Relaxed structures from a DFT study of these cases:
- a 2-atom Sb cluster on bare α-Al2O3(0001)
- a single Sb adatom on bare α-Al2O3(0001)
- a 3-atom Sb cluster on bare α-Al2O3(0001)
- a 4-atom Sb cluster on bare α-Al2O3(0001)
- a 5-atom Sb cluster on bare α-Al2O3(0001)
- a 6-atom Sb cluster on bare α-Al2O3(0001)

They can include metastable forms and reference structures, such as a clean host or a free molecule. Learned potentials proposed many of the starting structures, and made any amorphous part.

A slab (Al56O84Sb6), relaxed in r2SCAN+rVV10 with the first 35 atoms held:
146
Lattice="12.5758 0 0 -6.2879 10.891 0 0 0 25.3" pbc="T T F"
Al 0.001 0 2
Al 8.085 1.556 2
Al 3.594 3.112 2
Al -0.897 4.668 2
Al 7.187 6.224 2
Al 2.696 7.78 2
Al -1.796 9.336 2
O 11.002 0.59 2.137
O 1.299 1.069 2.137
O 3.871 1.453 2.137
O 6.511 2.146 2.137
O 9.383 2.625 2.137
O -0.621 3.009 2.137
O 2.019 3.702 2.137
O 4.892 4.181 2.137
O 7.464 4.565 2.137
O -2.472 5.258 2.137
O 0.401 5.737 2.137
O 2.972 6.121 2.137
O 5.612 6.814 2.137
O -4.091 7.293 2.137
O -1.519 7.677 2.137
O 1.121 8.369 2.137
O 3.994 8.848 2.137
O 6.565 9.233 2.137
O -3.37 9.925 2.137
O -0.498 10.404 2.137
O 2.074 10.789 2.137
Al 5.39 1.038 3.002
Al 0.899 2.593 3.002
Al 8.984 4.149 3.002
Al 4.492 5.705 3.002
Al 0.001 7.261 3.002
Al -4.49 8.817 3.002
Al 3.594 10.373 3.002
Al 2.686 0.52 3.28
Al 10.786 2.076 3.284
Al 6.293 3.639 3.284
Al 1.793 5.189 3.289
Al -2.696 6.738 3.285
Al 5.393 8.298 3.287
Al 0.902 9.846 3.28
O 4.29 0.057 4.279
O 6.795 0.569 4.289
O 9.601 0.934 4.274
O -0.206 1.616 4.274
O 2.325 2.118 4.292
O 5.094 2.489 4.288
O 7.85 3.158 4.301
O 10.373 3.67 4.275
O 0.62 4.04 4.279
O 3.374 4.743 4.281
O 5.889 5.229 4.286
O 8.685 5.588 4.277
O -1.115 6.292 4.285
O 1.401 6.796 4.286
O 4.203 7.162 4.288
O 6.969 7.837 4.281
O -3.094 8.325 4.27
O -0.29 8.731 4.292
O 2.48 9.403 4.28
O 4.993 9.896 4.273
O -4.772 10.265 4.268
Al 8.122 1.545 5.182
Al 3.587 3.152 5.18
Al -0.901 4.663 5.174
Al 7.187 6.221 5.19
Al 2.695 7.788 5.185
Al -1.822 9.303 5.16
Al -6.278 10.887 5.164
Al 5.386 1.033 5.471
Al 0.891 2.596 5.62
Al 8.974 4.156 5.596
Al 4.49 5.73 5.599
Al 0.006 7.25 5.625
Al -4.508 8.801 5.614
Al 3.618 10.368 5.584
O 1.144 0.966 6.446
O -0.639 3.225 6.44
O 6.555 9.453 6.445
O -3.171 9.808 6.422
O 8.386 0.116 6.463
O 11.181 0.487 6.463
O 3.935 1.611 6.545
O 9.165 2.523 6.483
O 2.221 3.558 6.503
O 4.693 4.102 6.477
O 7.461 4.767 6.495
O -2.31 5.151 6.473
O 0.221 5.614 6.452
O 2.972 6.335 6.49
O 5.786 6.716 6.497
O 8.303 7.175 6.461
O -1.492 7.927 6.491
O 1.29 8.287 6.481
O 3.803 8.765 6.495
O -0.667 10.377 6.548
O 6.582 1.983 6.564
Al 2.667 0.457 7.421
Al 0.953 9.858 7.44
Al 10.814 2.081 7.473
Al 6.272 3.684 7.527
Al 1.76 5.188 7.509
Al -2.692 6.747 7.491
Al 5.417 8.321 7.499
Al 0.02 0.018 7.738
Al -0.884 4.667 7.748
Al 8.11 1.558 7.803
Al 3.563 3.156 7.78
Al 7.202 6.277 7.785
Al 2.671 7.771 7.773
Al -1.841 9.307 7.756
Al 5.406 1.072 8.024
O -4.744 10.447 8.536
O 4.119 0.003 8.56
O 6.933 0.423 8.574
O 9.622 1.133 8.637
O -0.362 1.55 8.555
O 5.089 2.687 8.587
O 7.685 3.091 8.631
O -2.017 3.56 8.616
O 0.621 4.21 8.612
O 6.063 5.156 8.649
O 8.71 5.815 8.645
O -1.283 6.208 8.575
O 1.528 6.684 8.602
O 4.206 7.395 8.643
O 6.824 7.801 8.637
O -2.975 8.245 8.598
O 2.288 9.317 8.641
O 5.191 9.805 8.629
O 3.19 4.664 8.656
O 2.452 2.014 8.766
Al 8.989 4.158 8.784
Al 4.486 5.741 8.807
O -0.307 8.881 8.766
Al 3.615 10.367 8.787
Al -0.003 7.134 9.24
Al -4.498 8.861 9.18
Al 0.788 2.614 9.262
Sb 3.297 1.578 10.746
Sb -0.24 9.78 10.736
Sb -2.5 8.292 11.635
Sb -4.664 10.402 11.704
Sb 0.87 2.294 11.976
Sb 0.099 7.243 11.982

A slab (Al56O84Sb6), relaxed in r2SCAN+rVV10 with the first 35 atoms held:
146
Lattice="12.5758 0 0 -6.2879 10.891 0 0 0 25.3" pbc="T T F"
Al 0.001 0 2
Al 8.085 1.556 2
Al 3.594 3.112 2
Al -0.897 4.668 2
Al 7.187 6.224 2
Al 2.696 7.78 2
Al -1.796 9.336 2
O 11.002 0.59 2.137
O 1.299 1.069 2.137
O 3.871 1.453 2.137
O 6.511 2.146 2.137
O 9.383 2.625 2.137
O -0.621 3.009 2.137
O 2.019 3.702 2.137
O 4.892 4.181 2.137
O 7.464 4.565 2.137
O -2.472 5.258 2.137
O 0.401 5.737 2.137
O 2.972 6.121 2.137
O 5.612 6.814 2.137
O -4.091 7.293 2.137
O -1.519 7.677 2.137
O 1.121 8.369 2.137
O 3.994 8.848 2.137
O 6.565 9.233 2.137
O -3.37 9.925 2.137
O -0.498 10.404 2.137
O 2.074 10.789 2.137
Al 5.39 1.038 3.002
Al 0.899 2.593 3.002
Al 8.984 4.149 3.002
Al 4.492 5.705 3.002
Al 0.001 7.261 3.002
Al -4.49 8.817 3.002
Al 3.594 10.373 3.002
Al 2.699 0.511 3.283
Al 10.771 2.074 3.279
Al 6.295 3.63 3.283
Al 1.8 5.195 3.279
Al -2.696 6.746 3.284
Al 5.389 8.296 3.284
Al 0.897 9.853 3.287
O 4.275 0.067 4.281
O 6.793 0.562 4.284
O 9.598 0.929 4.276
O -0.21 1.614 4.286
O 2.304 2.129 4.288
O 5.114 2.489 4.278
O 7.879 3.172 4.279
O 10.408 3.663 4.292
O 0.602 4.04 4.276
O 3.365 4.709 4.3
O 5.884 5.226 4.28
O 8.699 5.599 4.278
O -1.111 6.297 4.27
O 1.401 6.777 4.279
O 4.198 7.149 4.278
O 6.969 7.846 4.284
O -3.1 8.352 4.275
O -0.288 8.717 4.278
O 2.483 9.399 4.275
O 4.991 9.89 4.278
O -4.788 10.29 4.299
Al 8.094 1.552 5.181
Al 3.635 3.092 5.187
Al -0.903 4.709 5.161
Al 7.189 6.221 5.177
Al 2.689 7.783 5.175
Al -1.798 9.334 5.183
Al 6.257 10.873 5.194
Al 0.897 2.597 5.468
Al 5.404 1.027 5.594
Al 8.981 4.14 5.613
Al 4.491 5.706 5.584
Al -0.002 7.275 5.623
Al -4.488 8.821 5.594
Al 3.578 10.364 5.593
O -2.268 5.135 6.442
O -1.535 7.893 6.448
O 1.315 8.267 6.45
O 8.368 0.099 6.486
O 11.172 0.465 6.474
O 1.114 1.068 6.543
O 3.888 1.67 6.47
O 6.689 2.039 6.483
O 9.21 2.505 6.461
O 4.673 4.083 6.495
O 7.454 4.776 6.455
O 0.214 5.605 6.456
O 2.978 6.32 6.466
O 5.778 6.7 6.478
O 8.3 7.198 6.476
O 3.808 8.747 6.479
O 6.574 9.461 6.487
O -3.202 9.824 6.486
O -0.682 10.308 6.479
O -0.509 3.17 6.577
O 2.079 3.561 6.572
Al 2.729 0.501 7.525
Al 10.749 2.055 7.506
Al 6.315 3.629 7.493
Al 1.789 5.253 7.454
Al -2.678 6.742 7.487
Al 5.374 8.286 7.481
Al 0.886 9.831 7.494
Al 8.085 1.565 7.764
Al 3.607 3.099 7.807
Al -0.946 4.716 7.755
Al 7.202 6.207 7.753
Al 2.656 7.779 7.763
Al -1.774 9.304 7.769
Al 6.262 10.87 7.812
Al 0.895 2.538 8.004
O 6.973 0.447 8.634
O 9.595 1.129 8.645
O -0.4 1.541 8.596
O 2.444 2.003 8.583
O 5.129 2.688 8.647
O 7.72 3.101 8.616
O -2.053 3.574 8.575
O 3.17 4.649 8.629
O 6.062 5.113 8.625
O 8.721 5.777 8.588
O -1.271 6.227 8.589
O 1.51 6.67 8.571
O 4.189 7.357 8.621
O 6.78 7.734 8.619
O -2.918 8.219 8.633
O -0.266 8.878 8.6
O 2.284 9.293 8.641
O 5.146 9.763 8.649
O -4.771 10.454 8.624
O -2.175 10.843 8.64
O 0.592 4.192 8.693
Al 5.402 1.027 8.811
Al 4.488 5.706 8.765
Al -4.494 8.798 8.782
Al 3.574 10.36 8.813
Al 8.988 4.159 9.082
Al -0.015 7.272 9.198
Sb 0.848 4.143 10.813
Sb -1.58 2.775 11.409
Sb 0.434 6.746 11.778
Sb 8.775 4.655 11.895
Sb -2.057 6.57 13.052
Sb -2.095 3.871 13.996

A slab (Al56O84Sb6), relaxed in PBEsol with the first 35 atoms held:
146
Lattice="12.5758 0 0 -6.2879 10.891 0 0 0 25.3" pbc="T T F"
Al 0.001 0 2
Al 8.085 1.556 2
Al 3.594 3.112 2
Al -0.897 4.668 2
Al 7.187 6.224 2
Al 2.696 7.78 2
Al -1.796 9.336 2
O 11.002 0.59 2.137
O 1.299 1.069 2.137
O 3.871 1.453 2.137
O 6.511 2.146 2.137
O 9.383 2.625 2.137
O -0.621 3.009 2.137
O 2.019 3.702 2.137
O 4.892 4.181 2.137
O 7.464 4.565 2.137
O -2.472 5.258 2.137
O 0.401 5.737 2.137
O 2.972 6.121 2.137
O 5.612 6.814 2.137
O -4.091 7.293 2.137
O -1.519 7.677 2.137
O 1.121 8.369 2.137
O 3.994 8.848 2.137
O 6.565 9.233 2.137
O -3.37 9.925 2.137
O -0.498 10.404 2.137
O 2.074 10.789 2.137
Al 5.39 1.038 3.002
Al 0.899 2.593 3.002
Al 8.984 4.149 3.002
Al 4.492 5.705 3.002
Al 0.001 7.261 3.002
Al -4.49 8.817 3.002
Al 3.594 10.373 3.002
Al 2.686 0.52 3.291
Al 10.786 2.076 3.296
Al 6.293 3.639 3.295
Al 1.793 5.189 3.301
Al -2.696 6.737 3.297
Al 5.393 8.298 3.299
Al 0.902 9.846 3.291
O 4.288 0.058 4.285
O 6.796 0.567 4.297
O 9.602 0.934 4.285
O -0.209 1.616 4.282
O 2.324 2.115 4.3
O 5.096 2.491 4.296
O 7.848 3.159 4.311
O 10.371 3.668 4.285
O 0.622 4.04 4.287
O 3.375 4.745 4.291
O 5.889 5.227 4.297
O 8.688 5.588 4.286
O -1.116 6.293 4.297
O 1.4 6.792 4.296
O 4.205 7.164 4.3
O 6.967 7.837 4.29
O -3.095 8.323 4.279
O -0.288 8.731 4.302
O 2.479 9.405 4.29
O 4.991 9.896 4.282
O -4.769 10.264 4.276
Al 8.12 1.547 5.197
Al 3.586 3.151 5.192
Al -0.899 4.661 5.19
Al 7.189 6.222 5.204
Al 2.693 7.789 5.199
Al -1.822 9.303 5.171
Al -6.277 10.886 5.176
Al 5.386 1.032 5.481
Al 0.89 2.596 5.634
Al 8.977 4.157 5.607
Al 4.49 5.73 5.612
Al 0.005 7.246 5.641
Al -4.508 8.802 5.63
Al 3.617 10.37 5.595
O -3.169 9.811 6.44
O 8.386 0.114 6.488
O 11.177 0.487 6.488
O 1.142 0.964 6.458
O 9.166 2.527 6.505
O -0.639 3.225 6.458
O 2.222 3.558 6.518
O 4.698 4.102 6.497
O 7.465 4.765 6.517
O -2.312 5.151 6.499
O 0.224 5.61 6.471
O 2.973 6.333 6.513
O 5.785 6.714 6.52
O 8.305 7.175 6.479
O -1.495 7.925 6.508
O 1.292 8.284 6.495
O 3.803 8.771 6.52
O 6.553 9.453 6.46
O 3.937 1.611 6.559
O 6.583 1.983 6.581
O -0.669 10.379 6.565
Al 2.663 0.463 7.442
Al 10.819 2.084 7.503
Al 1.759 5.185 7.538
Al -2.689 6.748 7.519
Al 5.421 8.323 7.526
Al 0.945 9.849 7.468
Al 6.272 3.683 7.554
Al 0.023 0.018 7.763
Al 8.11 1.556 7.829
Al 3.561 3.153 7.805
Al -0.876 4.666 7.78
Al 7.206 6.279 7.813
Al 2.668 7.769 7.8
Al -1.844 9.307 7.779
Al 5.406 1.073 8.036
O 4.116 0.005 8.596
O 6.931 0.419 8.612
O -0.362 1.548 8.591
O 5.088 2.687 8.624
O 0.628 4.205 8.649
O -1.283 6.208 8.612
O 1.526 6.68 8.634
O -2.97 8.242 8.639
O -4.74 10.452 8.567
O 9.625 1.143 8.671
O 7.675 3.084 8.664
O -2.007 3.554 8.652
Al 8.99 4.158 8.749
O 3.182 4.659 8.69
O 6.073 5.151 8.683
O 8.714 5.826 8.681
O 4.207 7.406 8.675
O 6.822 7.8 8.671
O 2.276 9.313 8.675
O 5.205 9.799 8.666
Al 3.617 10.364 8.746
O 2.457 1.997 8.777
Al 4.487 5.741 8.783
O -0.302 8.888 8.777
Al -4.5 8.864 9.226
Al 0.799 2.605 9.313
Al -0.005 7.141 9.291
Sb 3.341 1.487 10.739
Sb -0.229 9.834 10.736
Sb -2.477 8.321 11.626
Sb -4.661 10.369 11.741
Sb 0.952 2.273 12.02
Sb 0.124 7.314 12.026

A slab (Al56O84Sb6), relaxed in rev-vdW-DF2 with the first 35 atoms held:
146
Lattice="12.5758 0 0 -6.2879 10.891 0 0 0 25.3" pbc="T T F"
Al 0.001 0 2
Al 8.085 1.556 2
Al 3.594 3.112 2
Al -0.897 4.668 2
Al 7.187 6.224 2
Al 2.696 7.78 2
Al -1.796 9.336 2
O 11.002 0.59 2.137
O 1.299 1.069 2.137
O 3.871 1.453 2.137
O 6.511 2.146 2.137
O 9.383 2.625 2.137
O -0.621 3.009 2.137
O 2.019 3.702 2.137
O 4.892 4.181 2.137
O 7.464 4.565 2.137
O -2.472 5.258 2.137
O 0.401 5.737 2.137
O 2.972 6.121 2.137
O 5.612 6.814 2.137
O -4.091 7.293 2.137
O -1.519 7.677 2.137
O 1.121 8.369 2.137
O 3.994 8.848 2.137
O 6.565 9.233 2.137
O -3.37 9.925 2.137
O -0.498 10.404 2.137
O 2.074 10.789 2.137
Al 5.39 1.038 3.002
Al 0.899 2.593 3.002
Al 8.984 4.149 3.002
Al 4.492 5.705 3.002
Al 0.001 7.261 3.002
Al -4.49 8.817 3.002
Al 3.594 10.373 3.002
Al 2.686 0.521 3.299
Al 10.786 2.076 3.303
Al 6.293 3.639 3.304
Al 1.793 5.189 3.308
Al -2.697 6.737 3.305
Al 5.393 8.298 3.306
Al 0.902 9.846 3.299
O 4.286 0.057 4.298
O 6.796 0.567 4.308
O 9.603 0.935 4.293
O -0.209 1.617 4.291
O 2.326 2.115 4.311
O 5.097 2.491 4.307
O 7.847 3.158 4.323
O 10.372 3.668 4.296
O 0.621 4.042 4.298
O 3.373 4.743 4.3
O 5.89 5.226 4.306
O 8.687 5.59 4.297
O -1.118 6.294 4.306
O 1.4 6.792 4.304
O 4.206 7.163 4.307
O 6.967 7.837 4.301
O -3.094 8.323 4.291
O -0.289 8.733 4.314
O 2.478 9.403 4.3
O 4.993 9.894 4.291
O -4.77 10.266 4.286
Al 8.123 1.545 5.208
Al 3.587 3.152 5.207
Al -0.902 4.663 5.201
Al 7.187 6.221 5.216
Al 2.695 7.786 5.207
Al -1.823 9.304 5.189
Al -6.277 10.887 5.187
Al 5.387 1.033 5.496
Al 0.89 2.598 5.648
Al 8.975 4.157 5.631
Al 4.491 5.729 5.632
Al -4.508 8.801 5.645
Al 3.618 10.367 5.616
Al 0.004 7.249 5.655
O 8.384 0.114 6.502
O 11.178 0.489 6.5
O 1.144 0.967 6.478
O 9.168 2.522 6.524
O -0.641 3.225 6.478
O 2.22 3.561 6.54
O 4.696 4.098 6.515
O 7.459 4.766 6.536
O -2.31 5.155 6.515
O 0.224 5.614 6.49
O 2.971 6.332 6.525
O 5.788 6.717 6.535
O 8.308 7.176 6.504
O -1.495 7.924 6.535
O 1.291 8.286 6.515
O 3.806 8.761 6.532
O 6.552 9.451 6.481
O -3.172 9.809 6.464
O 3.935 1.608 6.582
O 6.583 1.986 6.605
O -0.666 10.378 6.587
Al 2.661 0.463 7.468
Al 10.814 2.082 7.517
Al -2.692 6.748 7.543
Al 5.418 8.32 7.541
Al 0.951 9.852 7.482
Al 6.27 3.685 7.574
Al 1.762 5.186 7.552
Al 0.017 0.019 7.781
Al 3.56 3.154 7.833
Al -0.882 4.668 7.8
Al 7.203 6.277 7.834
Al 2.675 7.769 7.815
Al -1.844 9.304 7.812
Al 8.111 1.557 7.852
Al 5.403 1.071 8.064
O 4.117 0.002 8.625
O 6.931 0.419 8.637
O -0.367 1.549 8.611
O -1.284 6.208 8.645
O -4.747 10.455 8.594
O 9.62 1.138 8.707
O 5.089 2.687 8.651
O 7.679 3.085 8.697
O -2.013 3.558 8.682
O 0.623 4.21 8.673
O 3.186 4.66 8.724
O 6.068 5.153 8.715
O 8.71 5.82 8.714
O 1.533 6.68 8.655
O 4.207 7.399 8.706
O 6.819 7.799 8.696
O -2.973 8.245 8.682
O 2.286 9.314 8.702
O 5.198 9.801 8.692
O 2.451 2.006 8.814
O -0.297 8.882 8.817
Al 8.988 4.156 8.867
Al 4.486 5.74 8.893
Al 3.617 10.366 8.868
Al 0.789 2.609 9.338
Al 0.005 7.133 9.317
Al -4.51 8.87 9.26
Sb 3.318 1.51 10.819
Sb -0.183 9.833 10.787
Sb -2.408 8.249 11.691
Sb -4.654 10.309 11.8
Sb 0.88 2.241 12.055
Sb 0.233 7.279 12.063

A slab (Al56O84Sb6), relaxed in PBEsol with the first 35 atoms held:
146
Lattice="12.5758 0 0 -6.2879 10.891 0 0 0 25.3" pbc="T T F"
Al 0.001 0 2
Al 8.085 1.556 2
Al 3.594 3.112 2
Al -0.897 4.668 2
Al 7.187 6.224 2
Al 2.696 7.78 2
Al -1.796 9.336 2
O 11.002 0.59 2.137
O 1.299 1.069 2.137
O 3.871 1.453 2.137
O 6.511 2.146 2.137
O 9.383 2.625 2.137
O -0.621 3.009 2.137
O 2.019 3.702 2.137
O 4.892 4.181 2.137
O 7.464 4.565 2.137
O -2.472 5.258 2.137
O 0.401 5.737 2.137
O 2.972 6.121 2.137
O 5.612 6.814 2.137
O -4.091 7.293 2.137
O -1.519 7.677 2.137
O 1.121 8.369 2.137
O 3.994 8.848 2.137
O 6.565 9.233 2.137
O -3.37 9.925 2.137
O -0.498 10.404 2.137
O 2.074 10.789 2.137
Al 5.39 1.038 3.002
Al 0.899 2.593 3.002
Al 8.984 4.149 3.002
Al 4.492 5.705 3.002
Al 0.001 7.261 3.002
Al -4.49 8.817 3.002
Al 3.594 10.373 3.002
Al 2.699 0.511 3.296
Al 10.772 2.075 3.292
Al 6.295 3.63 3.297
Al 1.8 5.195 3.292
Al -2.696 6.746 3.297
Al 5.389 8.296 3.298
Al 0.898 9.852 3.301
O 4.274 0.067 4.292
O 6.794 0.561 4.295
O 9.6 0.929 4.286
O -0.213 1.614 4.295
O 2.305 2.126 4.297
O 5.116 2.489 4.291
O 7.877 3.174 4.29
O 10.408 3.662 4.301
O 0.604 4.04 4.283
O 3.363 4.711 4.311
O 5.882 5.224 4.29
O 8.701 5.6 4.288
O -1.113 6.299 4.278
O 1.402 6.776 4.289
O 4.198 7.151 4.288
O 6.967 7.846 4.294
O -3.101 8.35 4.285
O -0.286 8.718 4.288
O 2.483 9.4 4.284
O 4.992 9.888 4.289
O -4.786 10.289 4.309
Al 8.096 1.553 5.195
Al 3.633 3.093 5.202
Al -0.902 4.71 5.173
Al 7.188 6.219 5.19
Al 2.687 7.785 5.189
Al -1.799 9.333 5.196
Al 6.259 10.873 5.208
Al 0.897 2.597 5.482
Al 5.405 1.028 5.609
Al 8.982 4.141 5.632
Al 4.49 5.706 5.597
Al -0.002 7.275 5.64
Al -4.488 8.819 5.607
Al 3.579 10.364 5.606
O 8.372 0.098 6.51
O 11.171 0.465 6.496
O 3.889 1.669 6.492
O 6.687 2.04 6.507
O 9.211 2.503 6.478
O 4.674 4.087 6.519
O 7.453 4.776 6.473
O -2.268 5.139 6.46
O 0.214 5.607 6.472
O 2.979 6.318 6.491
O 5.774 6.698 6.5
O 8.3 7.198 6.498
O -1.536 7.894 6.466
O 1.315 8.267 6.47
O 3.809 8.751 6.502
O 6.576 9.457 6.508
O -3.205 9.822 6.508
O -0.681 10.309 6.503
O 1.114 1.065 6.559
O -0.513 3.169 6.592
O 2.083 3.559 6.588
Al 10.75 2.059 7.527
Al 6.318 3.631 7.522
Al 1.784 5.251 7.485
Al -2.677 6.74 7.513
Al 5.374 8.285 7.507
Al 0.887 9.829 7.521
Al 2.728 0.501 7.551
Al 8.088 1.57 7.791
Al 3.605 3.099 7.835
Al -0.945 4.719 7.778
Al 7.204 6.202 7.779
Al 2.653 7.778 7.791
Al -1.773 9.301 7.796
Al 6.263 10.874 7.838
Al 0.897 2.54 8.028
O -0.404 1.545 8.631
O 2.445 2 8.62
O -2.047 3.571 8.609
O 8.723 5.781 8.626
O -1.275 6.226 8.624
O 1.511 6.666 8.609
O -0.264 8.882 8.637
O 6.985 0.442 8.668
O 9.601 1.14 8.682
O 5.131 2.697 8.681
O 7.718 3.102 8.654
O 0.594 4.199 8.711
O 3.158 4.644 8.666
O 6.07 5.106 8.661
Al 4.486 5.706 8.734
O 4.189 7.368 8.654
O 6.771 7.728 8.651
O -2.911 8.213 8.668
O 2.274 9.288 8.679
O 5.155 9.759 8.683
O -4.77 10.465 8.659
O -2.184 10.838 8.675
Al 5.404 1.025 8.794
Al -4.495 8.798 8.756
Al 3.574 10.359 8.789
Al 8.991 4.161 9.142
Al -0.017 7.271 9.247
Sb 0.835 4.144 10.846
Sb 10.963 2.79 11.351
Sb 0.438 6.737 11.824
Sb 8.772 4.681 11.946
Sb -2.016 6.521 13.153
Sb -2.079 3.794 13.986

A slab (Al56O84Sb6), relaxed in rev-vdW-DF2 with the first 35 atoms held:
146
Lattice="12.5758 0 0 -6.2879 10.891 0 0 0 25.3" pbc="T T F"
Al 0.001 0 2
Al 8.085 1.556 2
Al 3.594 3.112 2
Al -0.897 4.668 2
Al 7.187 6.224 2
Al 2.696 7.78 2
Al -1.796 9.336 2
O 11.002 0.59 2.137
O 1.299 1.069 2.137
O 3.871 1.453 2.137
O 6.511 2.146 2.137
O 9.383 2.625 2.137
O -0.621 3.009 2.137
O 2.019 3.702 2.137
O 4.892 4.181 2.137
O 7.464 4.565 2.137
O -2.472 5.258 2.137
O 0.401 5.737 2.137
O 2.972 6.121 2.137
O 5.612 6.814 2.137
O -4.091 7.293 2.137
O -1.519 7.677 2.137
O 1.121 8.369 2.137
O 3.994 8.848 2.137
O 6.565 9.233 2.137
O -3.37 9.925 2.137
O -0.498 10.404 2.137
O 2.074 10.789 2.137
Al 5.39 1.038 3.002
Al 0.899 2.593 3.002
Al 8.984 4.149 3.002
Al 4.492 5.705 3.002
Al 0.001 7.261 3.002
Al -4.49 8.817 3.002
Al 3.594 10.373 3.002
Al 2.699 0.511 3.304
Al 10.772 2.074 3.3
Al 6.295 3.63 3.304
Al 1.801 5.194 3.3
Al -2.696 6.746 3.305
Al 5.389 8.296 3.305
Al 0.897 9.853 3.308
O 4.273 0.067 4.3
O 6.795 0.56 4.303
O 9.599 0.93 4.296
O -0.213 1.614 4.306
O 2.305 2.126 4.308
O 5.116 2.49 4.298
O 7.877 3.172 4.299
O 10.409 3.661 4.313
O 0.604 4.042 4.296
O 3.362 4.71 4.321
O 5.885 5.224 4.3
O 8.701 5.6 4.297
O -1.114 6.298 4.288
O 1.401 6.775 4.298
O 4.2 7.151 4.298
O 6.966 7.847 4.303
O -3.099 8.35 4.294
O -0.286 8.718 4.298
O 2.481 9.399 4.295
O 4.991 9.887 4.298
O -4.787 10.292 4.32
Al 8.094 1.552 5.207
Al 3.635 3.092 5.213
Al -0.903 4.709 5.186
Al 7.189 6.222 5.202
Al 2.689 7.782 5.201
Al -1.798 9.335 5.207
Al 6.257 10.873 5.219
Al 0.898 2.597 5.5
Al 5.405 1.027 5.628
Al 8.981 4.141 5.645
Al 4.492 5.705 5.618
Al -4.488 8.821 5.628
Al 3.578 10.363 5.627
Al -0.002 7.276 5.654
O 8.365 0.098 6.527
O 11.171 0.467 6.512
O 3.886 1.668 6.508
O 6.688 2.042 6.522
O 9.213 2.504 6.498
O 4.677 4.082 6.535
O 7.452 4.774 6.493
O -2.27 5.137 6.481
O 0.215 5.607 6.493
O 2.977 6.319 6.506
O 5.779 6.703 6.517
O 8.303 7.197 6.514
O -1.537 7.891 6.487
O 1.314 8.27 6.489
O 3.81 8.746 6.519
O 6.572 9.459 6.526
O -3.201 9.827 6.525
O -0.68 10.307 6.518
O 1.118 1.063 6.581
O -0.514 3.168 6.614
O 2.083 3.565 6.61
Al 10.748 2.056 7.548
Al 6.315 3.63 7.537
Al 1.788 5.255 7.502
Al -2.679 6.741 7.532
Al 5.374 8.285 7.524
Al 0.885 9.832 7.538
Al 2.731 0.5 7.567
Al 8.084 1.567 7.812
Al -0.946 4.718 7.804
Al 7.203 6.207 7.799
Al 2.655 7.779 7.812
Al -1.773 9.304 7.816
Al 3.608 3.1 7.854
Al 6.261 10.869 7.858
Al 0.896 2.539 8.068
O 2.448 2.001 8.647
O -2.05 3.571 8.639
O 1.511 6.669 8.636
O 6.978 0.446 8.699
O 9.595 1.134 8.71
O -0.404 1.539 8.659
O 5.129 2.693 8.713
O 7.717 3.101 8.676
O 0.593 4.195 8.748
O 3.166 4.646 8.697
O 6.067 5.111 8.689
O 8.721 5.782 8.651
O -1.274 6.227 8.652
O 4.189 7.362 8.685
O 6.776 7.731 8.684
O -2.914 8.218 8.698
O -0.265 8.883 8.66
O 2.279 9.291 8.706
O 5.15 9.76 8.714
O -4.771 10.46 8.689
O -2.18 10.84 8.704
Al 4.488 5.706 8.848
Al 5.402 1.026 8.897
Al -4.494 8.799 8.868
Al 3.574 10.36 8.894
Al 8.988 4.16 9.165
Al -0.016 7.274 9.276
Sb 0.843 4.137 10.901
Sb 10.956 2.759 11.453
Sb 0.424 6.76 11.874
Sb 8.705 4.657 11.978
Sb -2.092 6.567 13.162
Sb -2.139 3.836 14.078
